Relaxed surfaces of CuNaZnSiS4 (I-4)

Miller indices refer to the conventional cell with roughly a = 5.4 Å, c = 11.0 Å. A slab's termination, or an adsorbate's site, needn't be the most stable one. Unless it was free, the lattice is the bulk crystal's, which may come from another functional.

A (101) slab (3 Cu, 3 Na, 12 S, 3 Si and 3 Zn atoms), relaxed in r2SCAN with the first 8 atoms held:
24
Lattice="5.4416 0 0 -2.7208 6.0577 0 0 0 28.5309" pbc="T T F"
Cu 2.721 3.614 12.272
S 1.153 1.966 12.942
Na 0 6.031 13.487
S -1.382 3.956 14.199
Si 0 2.392 14.703
S 4.288 0.725 15.411
Zn 2.721 4.809 15.918
S 1.382 2.92 16.259
S 0.907 4.41 7.936
Na 2.92 2.466 8.13
Cu 2.592 5.564 8.568
S 1.535 0.535 9.442
Si 0.032 4.82 9.848
S -1.25 3.189 10.422
Zn -0.043 1.293 11.122
S 1.428 5.346 11.38
Cu 2.668 1.134 17.099
S -1.489 5.507 17.746
Na 0.13 3.661 18.602
S 4.172 1.457 18.827
Si -2.603 5.994 19.568
Zn 2.594 2.222 20.233
S 1.846 4.336 20.435
S 1.256 0.689 21.134

A (100) slab (4 Cu, 4 Na, 16 S, 4 Si and 4 Zn atoms), relaxed in r2SCAN:
32
Lattice="5.4416 0 0 0 10.8246 0 0 0 25.7458" pbc="T T F"
Na 0.779 9.287 7.288
S 3.587 9.301 7.615
S 1.693 1.251 7.69
Si 2.799 10.692 8.902
Zn 0.265 2.083 9.139
S 0.897 4.249 9.904
Cu 2.679 5.455 9.862
S 4.032 1.105 10.224
S 1.399 9.59 10.167
S 4.29 6.826 10.266
Zn 2.686 8.16 11.398
Si 5.392 5.439 11.482
Na 2.473 2.788 11.553
Cu 0.01 10.736 11.603
S 1.455 6.498 12.58
S 4.311 4.167 12.804
S 3.851 9.58 12.942
S 1.266 1.085 13.166
Cu 2.711 5.324 14.143
Na 0.248 8.201 14.193
Si 2.77 0.027 14.263
Zn 0.034 2.747 14.347
S 3.873 1.414 15.479
S 4.13 6.518 15.522
S 1.322 4.178 15.579
S 1.824 9.662 15.841
Cu 0.042 0.043 15.884
Zn 2.456 7.496 16.607
Si 5.364 5.28 16.844
S 4.576 3.889 18.131
S 1.028 6.663 18.055
Na 1.942 3.875 18.458

A (101) slab (6 Cu, 6 Na, 24 S, 6 Si and 6 Zn atoms), relaxed in r2SCAN with the first 18 atoms held:
48
Lattice="6.6407 0 0 -2.1817 9.9277 0 0 0 29.4055" pbc="T T F"
Cu 4.411 1.001 12.272
Cu 0 5.965 12.272
S 3.55 3.107 12.942
S -0.861 8.07 12.942
Na 1.091 2.493 13.487
Na 3.32 7.457 13.487
S -0.236 4.603 14.199
S 1.993 9.567 14.199
Si 4.411 3.984 14.703
Si 0 8.948 14.703
S 1.133 0.755 15.411
S 3.363 5.719 15.411
Zn 5.502 0.511 15.918
Zn 1.091 5.475 15.918
S 4.327 2.507 16.259
S -0.084 7.471 16.259
Cu 2.182 2.003 17.134
Cu 4.411 6.967 17.134
S 1.365 7.699 7.938
Na 3.123 0.996 8.14
S 5.729 2.257 8.061
Na -0.816 6.193 8.239
Cu 6.191 0.238 8.571
S 2.01 3.285 9.378
S 4.313 8.246 9.48
Si 2.146 7.968 9.817
Si -0.017 2.926 9.875
S 5.596 4.735 10.521
S 1.228 9.785 10.597
Zn 3.291 4.428 10.909
Zn -1.026 9.461 11.025
S 2.094 6.424 11.361
S -0.115 1.451 11.477
S 1.314 4.085 17.862
S 3.535 9.061 17.895
Na 5.545 3.31 18.444
Na 1.08 8.374 18.37
S 4.18 5.555 18.932
S 1.904 0.612 18.998
Si 6.549 0.065 19.611
Si 2.221 4.874 19.605
Zn 3.235 1.817 20.335
Zn -1.23 6.768 20.323
S 1.056 6.565 20.408
S 5.483 1.645 20.526
Cu 2.694 7.758 21.08
S 2.4 3.661 21.284
S 4.633 8.641 21.327

A (213) slab (6 Cu, 6 Na, 24 S, 6 Si and 6 Zn atoms), relaxed in r2SCAN with the first 19 atoms held:
48
Lattice="6.6407 0 0 2.2295 11.9617 0 0 0 28.1821" pbc="T T F"
Cu 4.411 10.317 11.688
S 4.175 2.43 11.985
Na 5.502 0.212 12.193
S 1.133 3.942 12.639
Si 2.182 2.069 12.697
S 4.327 5.887 12.702
Zn 5.502 3.925 13.201
S 7.961 7.978 13.463
Cu 2.182 5.782 13.706
S 4.175 9.856 14.002
Na 5.502 7.639 14.21
S 2.098 1.352 14.719
Si 2.182 9.495 14.715
S 7.774 11.368 14.657
Zn 5.502 11.352 15.219
S 5.732 3.443 15.48
Cu 6.593 1.247 15.723
S 1.945 5.321 16.02
Na 3.273 3.103 16.228
S 6.081 9.867 7.229
Na 3.372 9.129 7.708
S 2.218 11.595 7.968
S 3.597 1.187 8.433
Cu 6.321 8.26 8.613
Si 6.859 11.239 8.658
Zn 1.604 0.495 9.244
S 3.74 5.119 9.2
Cu 3.949 2.982 9.803
Na 1.179 4.45 9.928
S 6.522 6.792 10.164
S 3.45 8.457 10.426
Si 4.407 6.505 10.657
S 6.609 10.437 10.663
Zn 7.873 8.492 11.193
S 1.322 0.532 11.47
Si 6.603 4.912 16.823
S 5.539 6.844 16.838
Zn 3.283 6.949 16.751
S 2.201 8.935 16.785
Cu 6.607 8.832 17.149
S 5.422 10.713 17.435
S 6.326 0.484 17.839
Zn 1.008 2.164 18.542
Si 4.324 0.122 18.735
S 3.25 1.999 18.767
S 6.739 4.248 18.766
Na 2.989 10.672 19.609
S 6.906 11.096 20.476

A (112) slab (4 Cu, 4 Na, 16 S, 4 Si and 4 Zn atoms), relaxed in r2SCAN with the first 12 atoms held:
32
Lattice="6.6407 0 0 0 7.6955 0 0 0 27.178" pbc="T T F"
Cu 2.182 0 11.356
Na 5.502 1.924 11.356
Si 2.182 3.848 11.356
Zn 5.502 5.772 11.356
S 2.098 3.686 13.496
S 1.945 0.162 13.71
S 5.732 5.903 13.682
S 5.545 1.792 13.946
Si 6.593 0 14.492
Zn 3.273 1.924 14.492
Cu 6.593 3.848 14.492
Na 3.273 5.772 14.492
S 3.92 5.823 7.275
S 6.583 0.177 7.491
S 3.564 1.717 7.526
Na 1.204 5.51 7.776
Si 4.588 7.594 8.245
Cu 3.98 3.851 8.364
Zn 1.556 1.353 8.477
S 4.336 7.524 10.396
S 1.315 2.036 10.613
S 4.171 3.986 10.642
S 1.115 5.583 10.637
S 6.581 7.564 16.648
S 6.375 3.747 16.723
S 3.257 1.994 16.844
Zn 1.015 5.558 17.016
Cu 4.303 7.644 17.029
S 3.286 5.581 17.265
Si 4.416 3.651 17.725
Na 0.671 2.082 18.653
S 4.775 3.275 19.67
